Relaxed surfaces of AgLi3Na4Te8Ba8F8 (Pmm2)

Miller indices refer to the conventional cell with roughly a = 4.6 Å, b = 9.2 Å, c = 19.6 Å. A slab's termination, or an adsorbate's site, needn't be the most stable one. Unless it was free, the lattice is the bulk crystal's, which may come from another functional.

A (012) slab (2 Ag, 16 Ba, 16 F, 6 Li, 8 Na and 16 Te atoms), relaxed in r2SCAN+rVV10 with the first 32 atoms held:
64
Lattice="4.5783 0 0 0 26.8275 0 0 0 27.8071" pbc="T T F"
F 2.289 1.255 11.258
Li 2.289 7.775 11.364
Na 2.289 21.219 11.395
F 2.289 14.352 11.528
Te 2.289 24.263 11.68
Ba 2.289 3.826 11.975
Te 2.289 10.533 11.976
Ba 0 0.267 12.183
Ba 2.289 16.903 12.29
Te 0 6.619 12.544
Ba 0 13.354 12.456
Te 0 19.736 12.776
F 0 2.823 12.912
Li 0 9.363 13.068
Na 0 22.782 13.062
F 0 15.91 13.216
F 2.289 4.364 14.591
Na 2.289 24.338 14.738
Li 2.289 10.952 14.769
F 2.289 17.486 14.888
Te 2.289 0.551 15.032
Te 2.289 13.734 15.247
Ba 2.289 6.907 15.359
Ba 0 3.374 15.512
Ba 2.289 20.038 15.623
Te 0 9.695 15.841
Ba 0 16.492 15.819
Te 0 22.858 16.121
F 0 5.93 16.271
Ag 0 12.489 16.408
Na 0 25.898 16.413
F 0 19.041 16.554
Na 2.289 18.108 7.815
F 2.289 25.106 8.018
Li 2.289 4.88 8.274
F 2.289 11.41 8.309
Te 2.289 21.133 8.366
Te 2.289 7.561 8.555
Ba 2.289 0.695 8.786
Ba 0 23.878 8.812
Te 0 3.451 9.036
Ba 0 10.217 9.134
Ba 2.289 13.829 9.052
Te 0 16.54 9.198
F 0 26.529 9.509
Na 0 19.634 9.624
Ag 0 6.327 9.693
F 0 12.825 9.808
F 2.289 7.468 18.005
Li 2.289 13.929 18.135
Na 2.289 0.659 18.183
F 2.289 20.592 18.299
Te 2.289 3.758 18.602
Ba 2.289 10.093 18.656
Ba 0 6.477 18.753
Te 2.289 16.819 18.767
Ba 0 19.599 19.022
Ba 2.289 23.246 18.993
Te 0 12.784 19.216
Te 0 25.989 19.442
F 0 8.902 19.493
Li 0 15.465 19.579
F 0 22.015 19.79
Na 0 2.194 19.986

A (012) slab (2 Ag, 16 Ba, 16 F, 6 Li, 8 Na and 16 Te atoms), relaxed in r2SCAN+rVV10 with the first 32 atoms held:
64
Lattice="4.5783 0 0 0 26.8275 0 0 0 27.7862" pbc="T T F"
F 2.289 4.364 11.233
Li 2.289 10.952 11.411
Na 2.289 24.338 11.379
F 2.289 17.486 11.53
Te 2.289 0.551 11.674
Te 2.289 13.734 11.888
Ba 2.289 6.907 12.001
Ba 0 3.374 12.154
Ba 2.289 20.038 12.265
Te 0 9.695 12.483
Ba 0 16.492 12.461
Te 0 22.858 12.763
F 0 5.93 12.913
Ag 0 12.489 13.05
Na 0 25.898 13.055
F 0 19.041 13.195
F 2.289 7.498 14.591
Na 2.289 0.634 14.727
Li 2.289 14.018 14.697
F 2.289 20.595 14.861
Te 2.289 3.679 15.013
Ba 2.289 10.069 15.308
Te 2.289 16.776 15.308
Ba 0 6.51 15.515
Ba 2.289 23.146 15.623
Ba 0 19.597 15.788
Te 0 12.862 15.877
Te 0 25.979 16.108
F 0 9.066 16.244
Na 0 2.198 16.395
Li 0 15.606 16.4
F 0 22.153 16.549
Na 2.289 21.213 7.796
F 2.289 1.395 7.996
Li 2.289 7.961 8.217
F 2.289 14.529 8.254
Te 2.289 24.25 8.351
Te 2.289 10.629 8.674
Ba 0 0.163 8.798
Ba 2.289 3.813 8.759
Te 0 6.581 9.023
Ba 0 13.329 9.088
Ba 2.289 16.937 9.051
Te 0 19.656 9.182
F 0 2.816 9.488
Li 0 9.449 9.626
Na 0 22.756 9.612
F 0 15.937 9.803
F 2.289 10.57 17.98
Na 2.289 3.773 18.163
Li 2.289 17.055 18.218
F 2.289 23.733 18.289
Te 2.289 6.864 18.599
Ba 0 9.565 18.727
Ba 2.289 13.156 18.698
Te 2.289 20.035 18.723
Ba 0 22.734 19.029
Ba 2.289 26.373 18.981
Te 0 15.815 19.173
Ag 0 18.54 19.179
Te 0 2.283 19.424
F 0 11.984 19.509
F 0 25.148 19.784
Na 0 5.306 19.99

A (104) slab (4 Ag, 32 Ba, 32 F, 12 Li, 16 Na and 32 Te atoms), relaxed in r2SCAN+rVV10 with the first 64 atoms held:
128
Lattice="9.1511 0 0 0 26.8351 0 0 0 27.8092" pbc="T T F"
F 0 0.295 11.246
F 4.576 0.309 11.26
Na 0 7.171 11.403
Na 4.576 7.165 11.397
Ag 0 20.583 11.398
Li 4.576 20.588 11.402
F 4.576 14.03 11.543
F 0 14.038 11.551
Te 0 4.128 11.694
Te 4.576 4.122 11.688
Te 0 17.776 11.909
Te 4.576 17.856 11.983
Ba 0 24.564 11.983
Ba 4.576 24.605 12.021
Ba 2.277 1.297 12.182
Ba 6.874 1.297 12.182
Ba 0 11.484 12.298
Ba 4.576 11.471 12.286
Ba 2.3 15.025 12.473
Ba 6.851 15.025 12.473
Te 2.321 21.793 12.528
Te 6.83 21.793 12.528
Te 2.288 8.65 12.784
Te 6.863 8.65 12.784
F 2.279 25.581 12.932
F 6.872 25.581 12.932
Na 2.289 5.607 13.074
Na 6.862 5.607 13.074
Li 2.247 19.025 13.075
Li 6.904 19.025 13.075
F 2.297 12.468 13.216
F 6.854 12.468 13.216
F 0 24.005 14.593
F 4.576 24.02 14.607
Na 0 4.046 14.749
Na 4.576 4.04 14.744
Ag 0 17.459 14.744
Li 4.576 17.463 14.749
F 0 10.914 14.898
F 4.576 10.905 14.889
Te 0 1.004 15.041
Te 4.576 0.998 15.035
Te 0 14.652 15.255
Te 4.576 14.731 15.33
Ba 0 21.44 15.33
Ba 4.576 21.481 15.368
Ba 2.277 25.008 15.529
Ba 6.874 25.008 15.529
Ba 4.576 8.346 15.632
Ba 0 8.359 15.644
Ba 2.3 11.901 15.819
Ba 6.851 11.901 15.819
Te 2.321 18.669 15.874
Te 6.83 18.669 15.874
Te 2.288 5.525 16.13
Te 6.863 5.525 16.13
F 2.279 22.457 16.279
F 6.872 22.457 16.279
Na 2.289 2.482 16.421
Na 6.862 2.482 16.421
Li 2.247 15.9 16.421
Li 6.904 15.9 16.421
F 2.297 9.343 16.563
F 6.854 9.343 16.563
Na 0 10.289 7.822
Na 4.576 10.287 7.827
F 0 3.269 8.027
F 4.576 3.311 8.02
Li 4.576 23.53 8.208
F 0 16.998 8.311
F 4.576 16.983 8.311
Te 0 7.262 8.374
Te 4.576 7.263 8.374
Te 0 20.824 8.554
Ag 0 23.563 8.592
Te 4.576 20.877 8.678
Ba 0 0.832 8.765
Ba 4.576 0.91 8.795
Ba 2.277 4.517 8.822
Ba 6.874 4.517 8.822
Ba 0 14.576 9.074
Ba 4.576 14.553 9.058
Ba 2.306 18.173 9.134
Ba 6.845 18.173 9.134
Te 2.351 24.964 9.057
Te 6.8 24.964 9.057
Te 2.284 11.852 9.206
Te 6.867 11.852 9.206
F 2.276 1.869 9.512
F 6.875 1.869 9.512
Na 2.288 8.76 9.633
Na 6.863 8.76 9.633
Li 2.264 22.041 9.634
Li 6.887 22.041 9.634
F 2.298 15.562 9.814
F 6.853 15.562 9.814
F 0 20.909 17.989
F 4.576 20.921 18.011
Ag 0 14.398 18.108
Na 0 0.893 18.194
Na 4.576 0.886 18.186
Li 4.576 14.433 18.179
F 0 7.792 18.312
F 4.576 7.789 18.304
Te 0 24.637 18.619
Te 4.576 24.627 18.608
Ba 0 18.285 18.67
Ba 4.576 18.324 18.716
Te 0 11.517 18.774
Te 4.576 11.574 18.775
Ba 2.278 21.916 18.755
Ba 6.874 21.916 18.755
Ba 0 5.136 18.999
Ba 4.576 5.132 18.997
Ba 2.295 8.784 19.034
Ba 6.856 8.784 19.034
Te 2.312 15.627 19.192
Te 6.839 15.627 19.192
Te 2.29 2.389 19.447
Te 6.861 2.389 19.447
F 2.285 19.499 19.517
F 6.866 19.499 19.517
Li 2.245 12.951 19.551
Li 6.906 12.951 19.551
F 2.29 6.363 19.794
F 6.862 6.363 19.794
Na 2.292 26.197 19.996
Na 6.859 26.197 19.996

A (001) slab (1 Ag, 8 Ba, 8 F, 3 Li, 4 Na and 8 Te atoms), relaxed in r2SCAN+rVV10 with the first 20 atoms held:
32
Lattice="4.5783 0 0 0 9.1511 0 0 0 35.4177" pbc="T T F"
F 0 0 13.024
F 2.289 2.297 13.012
F 0 4.576 13.012
F 2.289 6.854 13.012
Ba 0 2.3 14.374
Ba 0 6.851 14.374
Te 2.289 0 16
Te 2.289 4.576 16.109
Ag 0 0 17.703
Li 2.289 2.247 17.708
Li 0 4.576 17.71
Li 2.289 6.904 17.708
Te 0 2.321 19.359
Te 0 6.83 19.359
Ba 2.289 0 21.013
Ba 2.289 4.576 21.068
F 0 0 22.385
F 2.289 2.279 22.404
F 0 4.576 22.405
F 2.289 6.872 22.404
Na 2.289 3.769 8.278
Na 0 8.522 8.368
Te 2.289 6.767 9.094
Te 0 2.25 9.81
Ba 2.289 0.06 11.612
Ba 2.289 4.538 11.683
Ba 0 2.238 23.723
Ba 0 6.935 23.812
Te 2.289 9.113 25.614
Te 0 4.476 26.312
Na 2.289 6.226 27.048
Na 0 1.486 27.138

A (011) slab (2 Ag, 16 Ba, 16 F, 6 Li, 8 Na and 16 Te atoms), relaxed in r2SCAN+rVV10 with the first 30 atoms held:
64
Lattice="4.5783 0 0 0 21.6446 0 0 0 31.6179" pbc="T T F"
Ba 2.289 11.294 12.21
F 0 21.275 12.603
Li 2.289 4.818 12.662
Na 2.289 15.658 12.697
F 0 10.059 12.787
Te 0 3.353 13.427
Te 0 13.822 13.556
Te 2.289 18.458 13.917
Te 2.289 7.252 14.096
F 2.289 0.577 14.676
Li 0 5.801 14.773
Na 0 16.623 14.773
F 2.289 11.022 14.851
Ba 0 20.994 15.246
Ba 0 9.786 15.425
Ba 2.289 2.758 16.193
Ba 2.289 13.213 16.364
F 0 1.546 16.758
Na 2.289 17.594 16.847
Li 2.289 6.787 16.883
F 0 11.982 16.938
Te 0 5.26 17.514
Te 0 15.757 17.702
Te 2.289 20.401 18.06
Te 2.289 9.285 18.197
F 2.289 2.518 18.839
Ag 0 7.742 18.917
Na 0 18.565 18.916
F 2.289 12.964 19.015
Ba 0 1.293 19.413
Ba 2.289 20.522 8.247
Na 2.289 13.802 8.321
Ba 2.289 9.284 8.399
F 0 19.584 8.582
Li 2.289 3.033 8.829
F 0 8.353 8.801
Te 0 1.484 9.094
Te 0 11.917 9.12
Te 2.289 16.545 9.729
Te 2.289 5.503 9.872
Na 0 14.723 10.509
Ag 0 3.992 10.627
F 2.289 20.281 10.689
F 2.289 9.088 10.857
Ba 0 18.92 11.184
Ba 0 7.736 11.392
Ba 2.289 0.893 12.056
Ba 0 11.708 19.553
Ba 2.289 4.868 20.223
Ba 2.289 15.314 20.437
F 0 3.512 20.76
F 0 13.948 20.937
Li 2.289 8.575 21.028
Na 2.289 19.509 21.104
Te 0 7.143 21.718
Te 0 17.685 21.889
Te 2.289 0.667 22.499
Te 2.289 11.073 22.518
F 2.289 4.231 22.819
Li 0 9.576 22.865
F 2.289 14.637 23.038
Ba 0 3.301 23.213
Na 0 20.427 23.296
Ba 0 13.697 23.373

A (100) slab (6 Ag, 48 Ba, 48 F, 18 Li, 24 Na and 48 Te atoms), relaxed in r2SCAN+rVV10 with the first 96 atoms held:
192
Lattice="9.1511 0 0 0 39.2299 0 0 0 29.535" pbc="T T F"
Li 2.247 0.001 12.478
Li 6.904 0.001 12.478
Ba 0 3.305 12.478
Ba 4.576 3.361 12.478
F 2.279 4.696 12.478
F 6.872 4.696 12.478
Te 0 7.785 12.478
Te 4.576 7.777 12.478
Na 2.289 9.808 12.478
Na 6.862 9.808 12.478
Ba 0 13.574 12.478
Ba 4.576 13.556 12.478
F 2.297 14.919 12.478
F 6.854 14.919 12.478
Te 0 17.907 12.478
Te 4.576 18.016 12.478
Li 2.247 19.616 12.478
Li 6.904 19.616 12.478
Ba 0 22.92 12.478
Ba 4.576 22.976 12.478
F 2.279 24.311 12.478
F 6.872 24.311 12.478
Te 0 27.4 12.478
Te 4.576 27.391 12.478
Na 2.289 29.423 12.478
Na 6.862 29.423 12.478
Ba 0 33.189 12.478
Ba 4.576 33.171 12.478
F 2.297 34.534 12.478
F 6.854 34.534 12.478
Te 0 37.522 12.478
Te 4.576 37.631 12.478
Li 4.576 0.002 14.767
Te 2.321 1.651 14.767
Te 6.83 1.651 14.767
F 0 4.678 14.767
F 4.576 4.697 14.767
Ba 2.277 6.049 14.767
Ba 6.874 6.049 14.767
Na 0 9.81 14.767
Na 4.576 9.802 14.767
Te 2.288 11.834 14.767
Te 6.863 11.834 14.767
F 0 14.931 14.767
F 4.576 14.919 14.767
Ba 2.3 16.282 14.767
Ba 6.851 16.282 14.767
Ag 0 19.61 14.767
Li 4.576 19.617 14.767
Te 2.321 21.266 14.767
Te 6.83 21.266 14.767
F 0 24.293 14.767
F 4.576 24.312 14.767
Ba 2.277 25.664 14.767
Ba 6.874 25.664 14.767
Na 0 29.425 14.767
Na 4.576 29.417 14.767
Te 2.288 31.449 14.767
Te 6.863 31.449 14.767
F 0 34.546 14.767
F 4.576 34.534 14.767
Ba 2.3 35.897 14.767
Ba 6.851 35.897 14.767
Ag 0 39.225 14.767
Li 2.247 0.001 17.057
Li 6.904 0.001 17.057
Ba 0 3.305 17.057
Ba 4.576 3.361 17.057
F 2.279 4.696 17.057
F 6.872 4.696 17.057
Te 0 7.785 17.057
Te 4.576 7.777 17.057
Na 2.289 9.808 17.057
Na 6.862 9.808 17.057
Ba 0 13.574 17.057
Ba 4.576 13.556 17.057
F 2.297 14.919 17.057
F 6.854 14.919 17.057
Te 0 17.907 17.057
Te 4.576 18.016 17.057
Li 2.247 19.616 17.057
Li 6.904 19.616 17.057
Ba 0 22.92 17.057
Ba 4.576 22.976 17.057
F 2.279 24.311 17.057
F 6.872 24.311 17.057
Te 0 27.4 17.057
Te 4.576 27.391 17.057
Na 2.289 29.423 17.057
Na 6.862 29.423 17.057
Ba 0 33.189 17.057
Ba 4.576 33.171 17.057
F 2.297 34.534 17.057
F 6.854 34.534 17.057
Te 0 37.522 17.057
Te 4.576 37.631 17.057
Na 2.286 28.856 7.45
Na 6.865 28.856 7.45
Te 0 27.05 7.823
Te 4.576 27.035 7.808
Ba 4.576 23.369 8.002
Te 0 37.531 7.955
Te 4.576 37.61 8.029
Ba 0 23.187 8.104
F 2.258 24.137 8.147
F 6.893 24.137 8.147
Ba 0 33.522 8.124
Ba 4.576 33.519 8.116
F 2.29 34.439 8.137
F 6.861 34.439 8.137
Li 2.253 39.085 8.131
Li 6.898 39.085 8.131
Te 2.292 31.259 9.832
Te 6.859 31.259 9.832
Na 0 10.255 9.948
Na 4.576 10.256 9.939
Te 2.353 21.079 9.927
Te 6.798 21.079 9.927
Na 4.576 29.248 9.925
Na 0 29.262 9.924
Ag 0 0.109 10.149
Li 4.576 0.194 10.117
Ba 2.274 25.806 10.218
Ba 6.877 25.806 10.218
Ba 2.298 36.117 10.209
Ba 6.853 36.117 10.209
Te 2.306 1.783 10.26
Te 6.845 1.783 10.26
F 0 4.935 10.299
F 4.576 4.942 10.287
Ba 2.282 5.862 10.345
Ba 6.869 5.862 10.345
Te 2.287 12.001 10.259
Te 6.864 12.001 10.259
F 0 15.184 10.281
F 4.576 15.199 10.285
Ba 2.285 16.115 10.319
Ba 6.866 16.115 10.319
F 0 24.284 10.316
F 4.576 24.309 10.29
F 0 34.575 10.337
F 4.576 34.567 10.334
Li 4.576 19.739 10.431
Ag 0 19.828 10.528
Ag 0 0.213 19.007
Li 4.576 0.124 19.104
F 0 4.669 19.219
F 4.576 4.694 19.245
F 0 14.96 19.198
F 4.576 14.952 19.201
F 0 24.55 19.236
F 4.576 24.557 19.248
Ba 2.282 25.477 19.19
Ba 6.869 25.477 19.19
Ba 2.285 35.73 19.216
Ba 6.866 35.73 19.216
Ba 2.274 6.191 19.317
Ba 6.877 6.191 19.317
Ba 2.298 16.502 19.326
Ba 6.853 16.502 19.326
Te 2.306 21.398 19.275
Te 6.845 21.398 19.275
Te 2.287 31.616 19.276
Te 6.864 31.616 19.276
F 0 34.799 19.254
F 4.576 34.814 19.25
Ag 0 19.724 19.386
Li 4.576 19.809 19.418
Te 2.353 1.464 19.608
Te 6.798 1.464 19.608
Na 0 9.647 19.611
Na 4.576 9.634 19.61
Na 0 29.87 19.587
Na 4.576 29.871 19.596
Te 2.292 11.644 19.703
Te 6.859 11.644 19.703
Ba 0 3.572 21.431
F 2.258 4.522 21.388
F 6.893 4.522 21.388
Ba 0 13.907 21.411
Ba 4.576 13.904 21.419
F 2.29 14.824 21.398
F 6.861 14.824 21.398
Li 2.253 19.47 21.404
Li 6.898 19.47 21.404
Ba 4.576 3.754 21.533
Te 4.576 17.995 21.506
Te 0 17.916 21.58
Te 0 7.435 21.712
Te 4.576 7.42 21.727
Na 2.286 9.241 22.085
Na 6.865 9.241 22.085

A (010) slab (4 Ag, 32 Ba, 32 F, 12 Li, 16 Na and 32 Te atoms), relaxed in r2SCAN+rVV10 with the first 80 atoms held:
128
Lattice="4.5783 0 0 0 39.2299 0 0 0 34.1021" pbc="T T F"
Li 0 -0.002 12.476
Te 2.289 1.599 12.476
F 0 4.695 12.476
Ba 2.289 6.059 12.476
Na 0 9.813 12.476
Te 2.289 11.838 12.476
F 0 14.917 12.476
Ba 2.289 16.254 12.476
Li 0 19.613 12.476
Te 2.289 21.213 12.476
F 0 24.31 12.476
Ba 2.289 25.674 12.476
Na 0 29.428 12.476
Te 2.289 31.453 12.476
F 0 34.532 12.476
Ba 2.289 35.869 12.476
Te 0 17.963 14.73
Te 0 37.578 14.73
Li 2.289 -0.001 14.804
Ba 0 3.333 14.751
F 2.289 4.695 14.754
Te 0 7.781 14.763
Na 2.289 9.807 14.762
Ba 0 13.566 14.774
F 2.289 14.919 14.772
Li 2.289 19.614 14.804
Ba 0 22.948 14.751
F 2.289 24.31 14.754
Te 0 27.396 14.763
Na 2.289 29.422 14.762
Ba 0 33.181 14.774
F 2.289 34.534 14.772
Ag 0 0.004 17.051
Te 2.289 1.708 17.051
F 0 4.684 17.051
Ba 2.289 6.041 17.051
Na 0 9.805 17.051
Te 2.289 11.83 17.051
F 0 14.937 17.051
Ba 2.289 16.31 17.051
Ag 0 19.619 17.051
Te 2.289 21.322 17.051
F 0 24.298 17.051
Ba 2.289 25.656 17.051
Na 0 29.42 17.051
Te 2.289 31.445 17.051
F 0 34.552 17.051
Ba 2.289 35.925 17.051
Li 2.289 -0.001 19.298
F 2.289 4.695 19.349
Te 0 7.781 19.339
Na 2.289 9.807 19.341
Ba 0 13.566 19.328
F 2.289 14.919 19.33
Li 2.289 19.614 19.298
F 2.289 24.31 19.349
Te 0 27.396 19.339
Na 2.289 29.422 19.341
Ba 0 33.181 19.328
F 2.289 34.534 19.33
Ba 0 3.333 19.351
Te 0 17.963 19.372
Ba 0 22.948 19.351
Te 0 37.578 19.372
Li 0 -0.002 21.627
Te 2.289 1.599 21.627
F 0 4.695 21.627
Ba 2.289 6.059 21.627
Na 0 9.813 21.627
Te 2.289 11.838 21.627
F 0 14.917 21.627
Ba 2.289 16.254 21.627
Li 0 19.613 21.627
Te 2.289 21.213 21.627
F 0 24.31 21.627
Ba 2.289 25.674 21.627
Na 0 29.428 21.627
Te 2.289 31.453 21.627
F 0 34.532 21.627
Ba 2.289 35.869 21.627
Na 0 10.368 7.446
Te 2.289 12.191 7.81
Te 2.289 1.747 7.916
F 0 4.782 8.143
Ba 2.289 5.684 8.101
Ba 2.289 15.952 8.065
F 0 15.105 8.171
Ag 0 0.292 8.448
Te 0 7.971 9.834
Na 2.289 9.968 9.92
Na 2.289 28.966 9.938
Te 0 18.187 9.969
Li 2.289 39.012 10.029
Ba 0 3.144 10.246
Ba 0 13.403 10.213
Te 0 27.211 10.245
F 2.289 4.683 10.343
F 2.289 14.92 10.306
Ba 0 23.141 10.314
F 2.289 24.038 10.283
Ba 0 33.374 10.327
F 2.289 34.275 10.285
Te 0 37.407 10.28
Li 2.289 19.456 10.418
Li 2.289 39.071 23.684
Ba 0 3.526 23.788
F 2.289 4.424 23.819
Ba 0 13.759 23.775
F 2.289 14.66 23.817
Te 0 17.792 23.823
F 2.289 24.298 23.759
F 2.289 34.535 23.796
Te 0 7.596 23.858
Ba 0 22.759 23.857
Ba 0 33.018 23.889
Li 2.289 19.397 24.073
Te 0 37.802 24.133
Na 2.289 9.351 24.164
Na 2.289 29.583 24.182
Te 0 27.586 24.268
Ag 0 19.907 25.654
F 0 34.72 25.931
F 0 24.396 25.959
Ba 2.289 25.299 26.001
Ba 2.289 35.567 26.037
Te 2.289 21.362 26.186
Te 2.289 31.806 26.293
Na 0 29.983 26.656
